Relaxed structures from a DFT study of interstitial H near the interface of nitrided SiO2 on 4H-SiC(11-20)

They can include metastable forms and reference structures, such as a clean host or a free molecule. Learned potentials proposed many of the starting structures, and made any amorphous part.

A periodic cell (C136H9N24O120Si214, net moment 1 μB), relaxed in HSE06:
503
Lattice="10.6618 10.0772 0 -10.6618 10.0772 0 0.2082 1.0451 27.3764" pbc="T T T"
Si 2.631 10.246 0.615
Si -8.029 10.253 0.623
C -7.939 12.211 0.586
C 2.721 12.208 0.582
Si 0.95 2.884 0.659
Si -0.708 5.388 0.697
Si -4.462 7.816 0.729
Si 6.2 7.816 0.728
C -4.36 9.69 0.72
C 6.302 9.69 0.718
Si -2.649 10.482 0.743
Si 8.012 10.482 0.741
Si 0.948 12.959 0.657
Si -0.71 15.465 0.692
Si 4.59 5.284 0.8
Si 0.938 7.842 0.791
Si -4.4 12.93 0.804
Si 6.26 12.93 0.801
Si 4.59 15.362 0.801
Si 0.942 17.922 0.787
N -4.452 4.603 0.917
N 0.875 4.643 0.873
N -6.032 7.035 0.929
N 4.63 7.034 0.927
N -0.646 7.135 0.92
N -9.654 9.607 0.873
N 1.006 9.603 0.872
N -2.816 12.228 0.932
N 7.845 12.228 0.929
N -4.451 14.68 0.918
N 0.874 14.72 0.869
N -0.644 17.213 0.915
C 0.038 2.128 2.147
C -1.728 4.667 2.135
C -7.043 9.659 2.144
C 3.619 9.657 2.14
C 0.038 12.204 2.147
C -1.728 14.745 2.133
Si 0.075 0.239 2.187
Si -1.754 2.776 2.19
C 3.581 4.641 2.237
Si -3.498 5.283 2.212
Si 1.818 5.272 2.219
C -3.453 7.17 2.166
C 1.879 7.152 2.235
C 7.209 7.17 2.165
Si -7.013 7.752 2.224
Si -1.679 7.797 2.195
Si 3.65 7.751 2.222
C -1.699 9.7 2.168
C 8.963 9.7 2.167
Si -5.286 10.34 2.216
Si 0.075 10.315 2.186
Si 5.375 10.34 2.213
Si -7.081 12.822 2.219
Si 3.579 12.82 2.216
Si -1.753 12.854 2.191
C 3.58 14.717 2.236
Si 1.817 15.35 2.217
Si -3.497 15.36 2.213
C 1.879 17.23 2.233
Si -1.677 17.875 2.192
C -5.319 12.222 2.263
C 5.343 12.221 2.26
Si 0.916 2.751 3.733
Si -0.84 5.282 3.734
Si -4.361 7.797 3.742
Si 6.301 7.797 3.741
C -4.375 9.69 3.739
C 6.287 9.69 3.738
Si -7.943 10.295 3.722
Si -2.593 10.325 3.743
Si 2.718 10.294 3.719
Si 8.068 10.325 3.742
C -7.972 12.194 3.739
C 2.69 12.193 3.737
Si 0.916 12.828 3.732
Si -0.84 15.36 3.733
C 0.933 4.644 3.759
C -4.378 4.66 3.77
Si 4.495 5.274 3.773
C -6.141 7.174 3.778
C -0.829 7.183 3.76
C 4.521 7.174 3.777
Si 0.959 7.793 3.764
C -9.724 9.686 3.751
C 0.938 9.686 3.751
C -2.6 12.227 3.761
C 8.061 12.227 3.76
Si -4.391 12.844 3.774
Si 6.27 12.843 3.772
C -4.377 14.737 3.77
C 0.933 14.721 3.758
Si 4.494 15.351 3.772
C -0.828 17.26 3.758
Si 0.959 17.87 3.763
Si 0.059 0.239 5.29
C 0.047 2.132 5.282
Si -1.725 2.761 5.295
C 3.603 4.639 5.297
C -1.724 4.65 5.279
Si -3.497 5.283 5.297
Si 1.827 5.272 5.292
C -3.484 7.176 5.282
C 1.844 7.17 5.294
C 7.178 7.177 5.281
Si -7.041 7.796 5.298
Si -1.711 7.799 5.292
Si 3.622 7.796 5.297
C -7.048 9.685 5.272
C -1.717 9.688 5.283
C 3.614 9.685 5.27
C 8.945 9.688 5.282
Si -5.268 10.316 5.279
Si 0.059 10.316 5.29
Si 5.393 10.316 5.278
C -5.283 12.21 5.295
C 0.048 12.209 5.282
C 5.379 12.21 5.294
Si -7.064 12.827 5.282
Si -1.724 12.838 5.296
Si 3.598 12.827 5.281
C -1.723 14.728 5.278
C 3.603 14.716 5.297
Si 1.827 15.35 5.291
Si -3.497 15.36 5.296
C 1.844 17.247 5.293
Si -1.711 17.877 5.291
Si 0.939 2.756 6.819
C -4.388 4.649 6.829
C 0.941 4.644 6.826
Si -0.831 5.279 6.818
Si 4.497 5.276 6.828
C -6.155 7.172 6.832
C -0.823 7.173 6.823
C 4.507 7.172 6.831
Si -4.38 7.798 6.815
Si 0.952 7.796 6.823
Si 6.282 7.798 6.815
C -9.715 9.685 6.83
C -4.384 9.686 6.815
C 0.947 9.685 6.829
C 6.277 9.687 6.814
Si -7.94 10.316 6.817
Si -2.608 10.319 6.82
Si 2.721 10.316 6.816
Si 8.054 10.319 6.82
C -7.948 12.209 6.824
C -2.616 12.213 6.831
C 2.715 12.209 6.823
C 8.046 12.213 6.831
Si -4.393 12.838 6.826
Si 0.939 12.833 6.819
Si 6.269 12.837 6.826
C -4.388 14.726 6.829
C 0.941 14.722 6.825
Si -0.831 15.357 6.818
Si 4.497 15.353 6.828
C -0.823 17.251 6.822
Si 0.952 17.873 6.823
C -3.488 7.174 8.345
C 7.174 7.174 8.344
Si -5.275 10.32 8.348
Si 5.387 10.32 8.347
C 0.05 2.131 8.357
Si -1.725 2.757 8.366
C -1.723 4.646 8.355
C 3.606 4.647 8.36
Si -3.496 5.281 8.358
Si 1.831 5.277 8.357
C 1.843 7.171 8.351
Si -7.045 7.798 8.364
Si -1.713 7.796 8.353
Si 3.617 7.798 8.363
C -7.051 9.687 8.357
C -1.717 9.686 8.357
C 3.611 9.688 8.357
C 8.945 9.686 8.356
Si 0.058 10.316 8.37
C -5.283 12.213 8.354
C 0.051 12.209 8.357
C 5.379 12.213 8.353
Si -7.058 12.835 8.364
Si -1.725 12.834 8.366
Si 3.604 12.835 8.363
C -1.723 14.723 8.355
C 3.606 14.724 8.36
Si -3.496 15.358 8.358
Si 1.831 15.354 8.357
C 1.843 17.249 8.351
Si -1.713 17.874 8.353
Si 0.058 20.393 8.37
Si 0.932 2.752 9.897
C 0.939 4.641 9.89
C -4.388 4.65 9.892
Si -0.837 5.273 9.893
Si 4.5 5.28 9.89
C -6.148 7.177 9.899
C -0.819 7.169 9.882
C 4.514 7.177 9.898
Si -4.373 7.8 9.878
Si 0.958 7.793 9.884
Si 6.289 7.8 9.877
C -9.713 9.683 9.918
C -4.382 9.688 9.875
C 0.949 9.683 9.917
C 6.28 9.688 9.874
Si -7.938 10.315 9.903
Si -2.605 10.318 9.893
Si 2.724 10.315 9.902
Si 8.056 10.318 9.893
C -7.951 12.21 9.908
C -2.62 12.211 9.903
C 2.711 12.211 9.908
C 8.042 12.211 9.904
Si -4.396 12.839 9.884
Si 0.932 12.829 9.897
Si 6.266 12.839 9.884
C -4.388 14.728 9.891
C 0.939 14.718 9.89
Si -0.837 15.351 9.892
Si 4.5 15.357 9.891
C -0.818 17.246 9.881
Si 0.958 17.871 9.884
C 0.041 2.127 11.43
C -1.738 4.639 11.435
C 3.62 4.655 11.424
Si -3.51 5.285 11.428
Si 1.835 5.266 11.418
C -3.479 7.181 11.403
C 1.855 7.173 11.402
C 7.182 7.181 11.402
Si -7.027 7.797 11.44
Si -1.694 7.798 11.413
Si 3.634 7.797 11.439
C -7.048 9.694 11.446
C -1.719 9.69 11.431
C 3.614 9.695 11.445
C 8.943 9.69 11.431
Si -5.262 10.322 11.405
Si 5.4 10.323 11.404
C -5.281 12.223 11.412
C 0.041 12.204 11.429
C 5.381 12.224 11.412
Si -7.069 12.841 11.447
Si 3.593 12.841 11.448
C -1.738 14.716 11.434
C 3.62 14.733 11.424
Si 1.835 15.343 11.418
Si -3.51 15.362 11.427
C 1.855 17.25 11.402
Si -1.694 17.875 11.413
Si -1.742 2.745 11.452
Si 0.057 10.307 11.468
Si -1.742 12.822 11.452
Si 0.057 20.384 11.468
Si -0.816 5.283 12.943
C -0.767 7.169 12.939
C -4.364 9.691 12.941
C 6.298 9.692 12.94
Si -0.817 15.36 12.941
C -0.767 17.246 12.938
Si 0.889 2.718 12.995
C 0.931 4.622 12.96
Si 4.482 5.288 12.981
C -6.103 7.171 13.003
C 4.559 7.171 13.001
Si -4.337 7.796 12.959
Si 1 7.788 12.954
Si 6.324 7.796 12.957
Si -7.954 10.336 12.99
Si -2.587 10.297 12.997
Si 2.708 10.336 12.99
Si 8.075 10.298 12.997
C -7.997 12.22 13.025
C -2.643 12.202 13.026
C 2.665 12.22 13.026
C 8.019 12.203 13.027
Si -4.412 12.846 12.964
Si 0.889 12.795 12.994
Si 6.25 12.847 12.965
C -4.396 14.737 13.002
C 0.93 14.7 12.959
C 6.267 14.737 13.003
Si 4.481 15.365 12.983
Si 1 17.865 12.955
C 0.954 9.676 13.067
C 0.953 19.753 13.068
N 2.02 7.103 14.214
N -5.44 12.217 14.236
N 5.22 12.218 14.236
N -3.331 17.214 14.25
N 2.019 17.181 14.215
N -0.089 2.001 14.304
N 3.49 4.624 14.29
N -3.33 7.137 14.251
N -1.647 9.577 14.33
N 9.014 9.576 14.33
N -0.089 12.079 14.303
N 3.489 14.701 14.292
Si -3.416 5.382 14.447
Si 1.883 5.371 14.387
Si -1.72 7.815 14.412
Si -5.314 10.456 14.356
Si 5.348 10.457 14.355
Si 1.882 15.448 14.388
Si -3.417 15.459 14.444
Si -1.721 17.892 14.411
Si -1.668 2.766 14.517
C -1.661 4.669 14.529
Si -7.072 7.822 14.462
Si 3.59 7.821 14.459
C -7.011 9.687 14.464
C 3.652 9.686 14.463
Si -1.668 12.843 14.516
Si -7.019 12.951 14.451
Si 3.642 12.951 14.453
C -1.663 14.746 14.525
Si -0.062 10.33 14.552
Si -0.063 20.407 14.553
H -7.519 10.042 15.369
H 3.143 10.041 15.368
O -4.326 10.115 15.577
O 6.34 10.122 15.575
O 0.92 5.161 15.703
O -1.015 7.113 15.721
O 0.916 15.238 15.703
O -1.017 17.189 15.721
O -4.197 4.943 15.791
H -2.244 12.352 15.785
H 8.418 12.351 15.786
O -4.199 15.022 15.789
Si -0.678 5.506 15.895
O -6.495 7.328 15.896
O 4.169 7.323 15.891
Si -0.682 15.582 15.891
O -7.512 12.604 15.98
O 3.149 12.605 15.983
O 0.44 9.912 16.075
O 0.434 19.989 16.078
O 4.154 4.681 17.104
O 4.155 14.76 17.105
Si -4.285 10.014 17.158
Si 6.374 10.017 17.155
Si -4.929 15.132 17.206
Si 5.735 15.131 17.208
O -1.11 5.076 17.392
Si -6.039 7.595 17.419
Si 4.622 7.595 17.413
Si -7.326 13.4 17.397
Si 3.335 13.403 17.399
O -1.125 15.144 17.384
O -5.545 9.119 17.615
O 5.113 9.121 17.603
O -2.915 9.332 17.599
O 7.742 9.33 17.6
O -4.835 6.567 17.75
O 5.824 6.567 17.749
Si 0.53 9.978 17.709
Si 0.523 20.048 17.712
O -4.261 11.489 17.763
O 6.397 11.488 17.766
O 0.413 1.439 18.134
O 1.905 3.573 18.072
O 0.41 11.524 18.125
O 1.905 13.656 18.075
O -4.258 14.079 18.222
O 6.404 14.079 18.225
O -8.733 9.403 18.273
O 1.941 9.423 18.271
O 3.414 7.332 18.448
O -6.441 12.588 18.49
O 4.219 12.591 18.495
O 3.417 17.402 18.456
O -0.599 9.167 18.552
O -0.609 19.239 18.555
Si -4.835 12.649 18.695
Si 5.825 12.65 18.699
Si 0.947 2.669 19.011
Si -0.786 5.03 18.972
Si -2.146 9.292 19.01
Si 8.507 9.289 19.012
Si 0.943 12.75 19.008
Si -0.803 15.104 18.963
O 0.441 6.035 19.319
Si -7.934 8.483 19.343
Si 2.74 8.498 19.337
O 0.419 16.117 19.303
O -0.348 3.54 19.414
O -0.355 13.619 19.411
O -2.763 8.033 19.805
O -2.778 18.108 19.806
O -2.041 5.503 19.887
O -2.405 10.599 19.941
O 8.25 10.595 19.943
O -2.058 15.575 19.88
O -6.742 9.288 20.07
O 3.943 9.291 20.06
O -4.357 12.421 20.203
O 6.303 12.422 20.207
O -8.866 12.268 20.295
O 1.788 12.268 20.293
O 1.789 7.895 20.501
O 1.78 17.949 20.505
Si 0.664 6.776 20.744
Si 0.642 16.839 20.736
Si -2.223 6.865 20.765
Si -2.241 16.935 20.761
Si -3.472 11.292 20.95
Si 7.196 11.299 20.956
O -0.756 7.392 21.231
O -0.773 17.461 21.229
O -4.535 10.158 21.426
O 6.131 10.171 21.449
Si -6.113 9.78 21.467
Si 4.553 9.783 21.466
O -6.93 11.118 21.818
O 3.727 11.116 21.809
Si -8.315 11.923 21.757
Si 2.342 11.921 21.754
O 1.036 5.706 21.905
O 0.996 15.745 21.882
O -3.188 6.619 22.026
O -3.208 16.685 22.021
O -2.644 12.043 22.123
O 8.046 12.059 22.109
O -6.343 8.606 22.55
O 4.307 8.605 22.542
O -9.483 11.061 22.487
O 1.176 11.057 22.485
O -7.993 13.242 22.643
O 2.667 13.237 22.642
O -0.98 4.124 22.663
O -1.021 14.186 22.651
Si -2.337 3.283 23.042
Si -2.374 13.35 23.046
O -3.691 14.297 22.954
O 7.007 14.307 22.955
Si 0.186 5.159 23.173
Si 0.151 15.209 23.16
Si -3.809 5.809 23.297
Si -3.834 15.878 23.292
O -5.342 6.324 23.564
O 5.298 6.324 23.555
H 2.584 16.833 23.61
Si 4.934 7.898 23.846
Si -5.713 7.899 23.852
O -0.465 6.372 23.99
O -0.486 16.427 23.981
O -4.252 8.532 24.066
O 6.388 8.538 24.074
Si 1.019 10.847 24.079
Si -9.632 10.853 24.082
Si 2.326 3.397 24.206
O 1.214 4.547 24.245
Si 2.315 13.463 24.203
O 1.169 14.581 24.233
O -0.532 10.747 24.446
O -8.74 9.604 24.54
O 1.886 9.583 24.542
O 10.145 10.722 24.459
O -2.113 12.861 24.572
O 8.582 12.853 24.563
O -2.952 5.996 24.667
O -2.974 16.064 24.662
O -9.011 12.147 24.828
O 1.667 12.125 24.829
O -3.102 10.519 25.038
O 7.569 10.517 25.026
Si -1.549 6.667 25.128
O 3.996 8.237 25.133
O -1.766 8.264 25.073
O -7.06 13.827 25.113
O 3.581 13.844 25.112
Si -1.567 16.732 25.121
O -1.779 18.329 25.053
O -6.622 8.27 25.156
Si -3.225 8.932 25.216
Si 7.432 8.932 25.211
Si -1.778 11.418 25.206
Si 8.897 11.409 25.203
Si -7.8 9.195 25.787
Si 2.838 9.177 25.78
O -1.114 6.13 26.592
O -3.753 8.403 26.64
O 6.912 8.406 26.639
O -7.269 10.51 26.635
O 3.382 10.492 26.628
Si -6.618 14.072 26.643
Si 4.038 14.077 26.64
O -1.125 16.208 26.588
H 0.421 3.621 26.798
O 1.888 8.372 26.812
O -1.502 11.413 26.79
O 9.16 11.409 26.79
O 5.588 13.556 26.849
H 0.418 13.695 26.797
O 1.899 18.464 26.807
O 4.115 5.62 26.869
O -5.069 13.552 26.854
O 4.112 15.701 26.87
H -4.69 11.08 27.206
H 5.971 11.08 27.203

A periodic cell (C136H9N24O120Si214, charge -1), relaxed in HSE06:
503
Lattice="10.6618 10.0772 0 -10.6618 10.0772 0 0.2082 1.0451 27.3764" pbc="T T T"
Si 2.623 10.248 0.613
C -7.95 12.232 0.613
C 2.714 12.207 0.591
Si 0.943 2.893 0.669
Si -0.718 5.389 0.68
Si -4.478 7.811 0.717
Si 6.194 7.817 0.73
C -4.397 9.684 0.73
C 6.298 9.691 0.72
Si -8.052 10.287 0.655
Si -2.685 10.456 0.719
Si 8.01 10.485 0.738
Si 0.945 12.963 0.658
Si -0.711 15.473 0.692
Si 4.587 5.279 0.8
Si 0.931 7.842 0.786
Si -4.399 12.923 0.809
Si 6.253 12.933 0.801
Si 4.577 15.365 0.792
Si 0.942 17.943 0.792
N -4.464 4.603 0.92
N 0.868 4.65 0.879
N -6.043 7.031 0.95
N 4.627 7.032 0.93
N -0.651 7.135 0.918
N -9.672 9.626 0.903
N 0.997 9.605 0.869
N -2.815 12.211 0.922
N 7.838 12.229 0.935
N -4.454 14.676 0.923
N 0.869 14.724 0.873
N -0.645 17.22 0.92
C -1.737 4.672 2.132
C 3.613 9.658 2.139
C 0.033 12.205 2.149
C -1.732 14.743 2.133
Si 0.061 0.248 2.205
C 0.028 2.137 2.16
Si -1.762 2.783 2.192
C 3.577 4.649 2.243
Si -3.507 5.288 2.208
Si 1.812 5.278 2.22
C -3.464 7.173 2.169
C 1.873 7.157 2.235
C 7.205 7.172 2.167
Si -7.023 7.757 2.229
Si -1.69 7.797 2.186
Si 3.644 7.751 2.221
C -7.061 9.667 2.167
C -1.711 9.7 2.154
C 8.952 9.705 2.174
Si -5.305 10.34 2.222
Si 0.064 10.316 2.18
Si 5.369 10.343 2.213
Si -7.087 12.832 2.229
Si -1.758 12.847 2.182
Si 3.572 12.823 2.217
C 3.572 14.719 2.236
Si -3.5 15.361 2.213
Si 1.812 15.357 2.217
C 1.868 17.236 2.245
Si -1.681 17.879 2.193
C -5.324 12.225 2.271
C 5.336 12.223 2.265
Si 0.909 2.757 3.739
Si -0.848 5.286 3.728
Si -4.368 7.799 3.74
Si 6.297 7.8 3.741
C -4.382 9.692 3.743
C 0.931 9.688 3.749
C 6.28 9.692 3.741
Si -7.953 10.299 3.735
Si -2.601 10.326 3.733
Si 2.712 10.296 3.717
Si 8.06 10.329 3.744
C -7.978 12.2 3.75
C 2.685 12.195 3.741
Si 0.911 12.83 3.731
Si -0.845 15.361 3.731
C 0.928 4.649 3.763
C -4.385 4.663 3.771
Si 4.492 5.279 3.774
C -6.149 7.178 3.786
C -0.835 7.187 3.757
C 4.517 7.178 3.779
Si 0.952 7.796 3.761
C -9.734 9.692 3.769
C -2.605 12.229 3.76
C 8.054 12.231 3.766
Si -4.396 12.846 3.776
Si 6.263 12.847 3.773
C -4.381 14.74 3.773
C 0.928 14.723 3.76
Si 4.488 15.355 3.77
C -0.835 17.262 3.762
Si 0.952 17.875 3.769
Si 0.052 0.243 5.299
C 0.041 2.137 5.29
Si -1.73 2.765 5.297
C 3.6 4.644 5.3
C -1.728 4.654 5.279
Si -3.502 5.286 5.295
Si 1.823 5.277 5.292
C -3.489 7.179 5.284
C 1.84 7.174 5.294
C 7.174 7.179 5.284
Si -7.045 7.799 5.302
Si -1.716 7.802 5.288
Si 3.617 7.8 5.296
C -7.053 9.689 5.283
C -1.722 9.691 5.279
C 3.608 9.688 5.271
C 8.938 9.692 5.287
Si -5.273 10.318 5.281
Si 0.054 10.319 5.287
Si 5.387 10.319 5.278
C -5.287 12.213 5.3
C 0.044 12.212 5.284
C 5.374 12.213 5.298
Si -7.068 12.831 5.286
Si -1.728 12.84 5.293
Si 3.593 12.83 5.282
C -1.727 14.73 5.28
C 3.599 14.719 5.298
Si -3.5 15.363 5.297
Si 1.822 15.353 5.291
C 1.839 17.25 5.3
Si -1.715 17.88 5.292
Si 0.935 2.76 6.823
C 0.938 4.648 6.828
C -4.391 4.652 6.831
Si -0.835 5.283 6.816
Si 4.495 5.279 6.828
C -6.158 7.174 6.837
C -0.826 7.177 6.822
C 4.504 7.175 6.832
Si -4.383 7.801 6.815
Si 0.949 7.799 6.822
Si 6.279 7.802 6.815
C -9.719 9.688 6.838
C -4.387 9.689 6.818
C 0.943 9.688 6.829
C 6.273 9.69 6.816
Si -7.944 10.319 6.823
Si -2.611 10.322 6.817
Si 2.718 10.319 6.815
Si 8.049 10.322 6.822
C -7.951 12.212 6.83
C -2.618 12.216 6.832
C 2.711 12.212 6.826
C 8.042 12.216 6.835
Si -4.395 12.84 6.827
Si 0.936 12.836 6.819
Si 6.265 12.84 6.827
C -4.39 14.729 6.831
C 0.938 14.724 6.828
Si -0.834 15.359 6.818
Si 4.493 15.356 6.828
C -0.826 17.253 6.825
Si 0.949 17.876 6.827
C -3.489 7.176 8.346
C 7.173 7.177 8.345
Si -5.276 10.322 8.349
Si 5.384 10.322 8.348
C 0.048 2.134 8.362
Si -1.728 2.76 8.368
C -1.725 4.648 8.356
C 3.605 4.649 8.362
Si -3.498 5.283 8.358
Si 1.829 5.28 8.357
C 1.841 7.174 8.351
Si -7.046 7.8 8.367
Si -1.715 7.799 8.352
Si 3.615 7.801 8.362
C -7.053 9.69 8.363
C -1.718 9.688 8.355
C 3.608 9.691 8.357
C 8.943 9.688 8.36
Si 0.056 10.318 8.368
C -5.285 12.215 8.356
C 0.049 12.211 8.358
C 5.376 12.216 8.356
Si -7.06 12.838 8.366
Si -1.727 12.836 8.365
Si 3.601 12.837 8.365
C -1.724 14.725 8.357
C 3.605 14.726 8.363
Si -3.497 15.361 8.358
Si 1.829 15.356 8.358
C 1.841 17.251 8.355
Si -1.715 17.876 8.354
Si 0.056 20.396 8.375
Si 0.931 2.754 9.899
C 0.938 4.643 9.89
C -4.388 4.653 9.893
Si -0.837 5.276 9.893
Si 4.5 5.283 9.889
C -6.148 7.178 9.902
C -0.819 7.171 9.881
C 4.514 7.179 9.896
Si -4.373 7.801 9.879
Si 0.958 7.796 9.882
Si 6.289 7.802 9.877
C -9.714 9.685 9.922
C -4.382 9.689 9.876
C 0.948 9.685 9.916
C 6.279 9.69 9.875
Si -7.938 10.317 9.907
Si -2.606 10.32 9.893
Si 2.723 10.318 9.902
Si 8.056 10.32 9.895
C -7.952 12.212 9.91
C -2.62 12.213 9.905
C 2.711 12.213 9.911
C 8.041 12.214 9.907
Si -4.396 12.841 9.885
Si 0.932 12.832 9.897
Si 6.265 12.842 9.886
C -4.388 14.73 9.891
C 0.939 14.721 9.892
Si -0.837 15.353 9.893
Si 4.5 15.359 9.892
C -0.819 17.248 9.883
Si 0.958 17.872 9.887
C 0.042 2.128 11.432
C -1.736 4.641 11.436
C 3.621 4.657 11.422
Si -3.508 5.287 11.428
Si 1.836 5.268 11.416
C -3.478 7.183 11.404
C 1.856 7.175 11.4
C 7.184 7.183 11.402
Si -7.026 7.799 11.444
Si -1.692 7.8 11.413
Si 3.636 7.8 11.437
C -7.047 9.696 11.449
C -1.718 9.692 11.431
C 3.615 9.697 11.445
C 8.944 9.692 11.434
Si -5.26 10.324 11.405
Si 5.401 10.325 11.404
C -5.28 12.225 11.412
C 0.042 12.206 11.431
C 5.382 12.226 11.414
Si -7.068 12.842 11.448
C -1.736 14.718 11.436
C 3.621 14.734 11.427
Si 1.836 15.345 11.42
Si -3.508 15.364 11.426
C 1.856 17.252 11.405
Si -1.692 17.877 11.415
Si -1.741 2.746 11.454
Si 0.059 10.309 11.467
Si -1.741 12.823 11.453
Si 3.593 12.843 11.451
Si 0.058 20.386 11.472
Si -0.812 5.284 12.943
C -0.764 7.171 12.937
C -4.362 9.692 12.939
C 6.3 9.693 12.939
Si -0.814 15.361 12.944
C -0.765 17.247 12.94
Si 0.892 2.719 12.996
C 0.935 4.624 12.958
Si 4.486 5.29 12.978
C -6.101 7.172 13.007
C 4.562 7.172 12.996
Si -4.335 7.796 12.96
Si 1.004 7.79 12.953
Si 6.327 7.797 12.956
Si -7.951 10.337 12.993
Si -2.585 10.298 12.998
Si 2.711 10.338 12.99
Si 8.078 10.299 13
C -7.994 12.221 13.025
C -2.641 12.203 13.026
C 2.667 12.222 13.03
C 8.021 12.204 13.029
Si -4.409 12.847 12.964
Si 0.891 12.797 12.996
Si 6.253 12.849 12.966
C -4.392 14.738 12.999
C 0.933 14.701 12.962
C 6.27 14.739 13.004
Si 4.484 15.367 12.986
Si 1.003 17.866 12.958
C 0.957 9.678 13.063
C 0.956 19.755 13.07
N 2.025 7.106 14.21
N -5.437 12.217 14.234
N 5.223 12.22 14.235
N -3.329 17.215 14.249
N 2.022 17.181 14.218
N -0.085 2.002 14.306
N 3.496 4.625 14.286
N -3.325 7.137 14.251
N -1.641 9.577 14.328
N 9.019 9.577 14.332
N -0.087 12.08 14.303
N 3.491 14.702 14.295
Si -3.409 5.382 14.448
Si 1.89 5.373 14.383
Si -1.715 7.815 14.413
Si -5.309 10.456 14.357
Si 5.353 10.46 14.354
Si -7.015 12.952 14.449
Si 1.884 15.449 14.392
Si -3.415 15.459 14.443
Si -1.718 17.892 14.415
Si -1.663 2.768 14.52
C -1.653 4.671 14.529
Si -7.068 7.822 14.47
Si 3.596 7.823 14.456
C -7.007 9.688 14.466
C 3.657 9.688 14.463
Si -0.056 10.33 14.549
Si -1.666 12.844 14.518
Si 3.646 12.952 14.46
C -1.659 14.746 14.529
Si -0.056 20.407 14.559
H -7.513 10.044 15.373
H 3.148 10.04 15.369
O -4.312 10.112 15.566
O 6.356 10.133 15.565
O 0.931 5.162 15.698
O -1.007 7.111 15.719
O 0.919 15.237 15.705
O -1.015 17.187 15.723
O -4.186 4.937 15.79
H -2.241 12.351 15.786
H 8.423 12.354 15.788
O -4.202 15.014 15.78
Si -0.666 5.505 15.897
O -6.492 7.325 15.901
O 4.184 7.322 15.881
Si -0.678 15.581 15.901
O -7.509 12.604 15.974
O 3.167 12.603 15.992
O 0.459 9.909 16.062
O 0.45 19.988 16.076
O 4.157 4.679 17.103
Si 6.402 10.017 17.146
O 4.179 14.752 17.112
Si -4.264 10.009 17.15
Si -4.924 15.125 17.202
Si 5.757 15.129 17.215
O -1.08 5.07 17.394
Si -6.026 7.594 17.425
Si 4.645 7.598 17.401
Si -7.317 13.392 17.395
Si 3.367 13.393 17.414
O -1.111 15.145 17.395
O -5.527 9.118 17.601
O 5.136 9.124 17.584
O -2.893 9.323 17.58
O 7.762 9.308 17.576
O -4.815 6.568 17.741
O 5.842 6.564 17.733
Si 0.553 9.98 17.699
O -4.239 11.489 17.74
Si 0.546 20.032 17.717
O 6.437 11.487 17.759
O 0.423 1.419 18.15
O 1.917 3.551 18.073
O 0.434 11.528 18.104
O 1.94 13.646 18.094
O -4.249 14.074 18.211
O 6.436 14.077 18.225
O -8.709 9.39 18.268
O 1.97 9.432 18.254
O 3.442 7.342 18.439
O -0.576 9.166 18.532
O -6.423 12.574 18.472
O 4.262 12.58 18.498
O 3.439 17.4 18.465
O -0.59 19.205 18.534
Si -4.819 12.639 18.684
Si 5.87 12.645 18.705
Si 0.969 2.647 19.027
Si -0.737 5.028 18.974
Si -2.125 9.286 18.995
Si 8.526 9.252 18.991
Si 0.966 12.737 19.013
Si -0.779 15.095 18.977
O 0.502 6.024 19.306
Si 2.777 8.515 19.325
O 0.439 16.11 19.315
O -0.32 3.532 19.415
Si -7.902 8.488 19.36
O -0.331 13.607 19.41
O -2.731 8.024 19.786
O -2.765 18.068 19.776
O -1.984 5.512 19.882
O -2.387 10.6 19.908
O 8.266 10.553 19.92
O -2.034 15.551 19.9
O 3.982 9.313 20.042
O -6.715 9.306 20.061
O -4.341 12.415 20.186
O 6.364 12.41 20.204
O -8.837 12.247 20.301
O 1.798 12.231 20.294
O 1.838 7.907 20.487
O 1.792 17.951 20.504
Si 0.713 6.784 20.727
Si 0.663 16.839 20.75
Si -2.17 6.875 20.764
Si -2.222 16.922 20.764
Si -3.456 11.28 20.93
Si 7.247 11.279 20.956
O -0.696 7.428 21.184
O -0.76 17.467 21.222
O -4.504 10.151 21.412
Si -6.082 9.737 21.5
Si 4.575 9.788 21.465
O 6.152 10.179 21.458
O -6.895 11.1 21.822
O 3.722 11.098 21.829
Si -8.282 11.89 21.767
Si 2.329 11.892 21.769
O 1.084 5.726 21.893
O 0.991 15.738 21.892
O -3.075 6.62 22.042
O -3.194 16.685 22.023
O 8.155 11.995 22.085
O -2.607 12.054 22.069
O -6.315 8.57 22.529
O 4.327 8.591 22.521
O -9.466 11.044 22.489
O 1.154 11.025 22.479
O -7.972 13.218 22.647
O -0.833 4.043 22.662
O 2.63 13.21 22.656
O -1.01 14.172 22.718
O 7.143 14.262 22.8
O -3.681 14.292 22.947
Si -2.232 3.247 22.996
Si -2.375 13.325 23.047
Si 0.255 5.159 23.17
Si -3.769 5.744 23.243
Si 0.165 15.217 23.186
Si -3.823 15.87 23.291
O 5.346 16.151 23.415
O 5.309 6.321 23.554
Si 4.937 7.895 23.839
Si -6.037 7.593 23.853
H 3.303 16.975 23.878
O -0.446 6.346 23.977
O -0.482 16.443 23.986
O -4.407 8.163 24.101
O 6.386 8.54 24.078
Si 0.961 10.827 24.073
Si -9.632 10.852 24.087
Si 2.347 3.393 24.205
O 1.325 4.62 24.245
Si 2.286 13.447 24.216
O 1.187 14.607 24.263
O -0.589 10.664 24.415
O 1.866 9.589 24.546
O 10.142 10.69 24.456
O 8.615 12.837 24.539
O -2.907 5.811 24.641
O -8.729 9.637 24.578
O -2.195 12.75 24.55
O -2.968 16.059 24.663
O 1.574 12.125 24.821
O -9.078 12.189 24.817
O -3.208 10.365 24.887
O -1.877 8.171 25.003
O 7.565 10.52 25.038
Si -1.574 6.599 25.091
O 3.987 8.245 25.117
Si -3.387 8.767 25.126
Si -1.901 11.27 25.131
O -7.035 13.772 25.128
O 3.563 13.769 25.132
Si -1.565 16.736 25.122
O -1.786 18.33 25.066
Si 7.428 8.935 25.216
Si 8.907 11.401 25.195
O -6.478 8.495 25.285
Si 2.828 9.182 25.772
Si -7.751 9.261 25.814
O -1.105 6.119 26.578
O 6.901 8.405 26.642
O 3.373 10.497 26.623
Si 4.033 14.065 26.639
O -1.128 16.21 26.592
O -3.737 8.383 26.664
O -7.301 10.615 26.665
O -1.634 11.299 26.724
Si -6.619 14.057 26.654
H 0.417 3.623 26.809
O 1.892 8.373 26.815
O 9.158 11.412 26.789
H 0.41 13.694 26.802
O 1.924 18.52 26.832
O 4.116 5.609 26.871
O -5.071 13.542 26.868
O 5.581 13.543 26.858
O 4.104 15.688 26.868
H -4.727 11.064 27.211
H 5.968 11.081 27.206
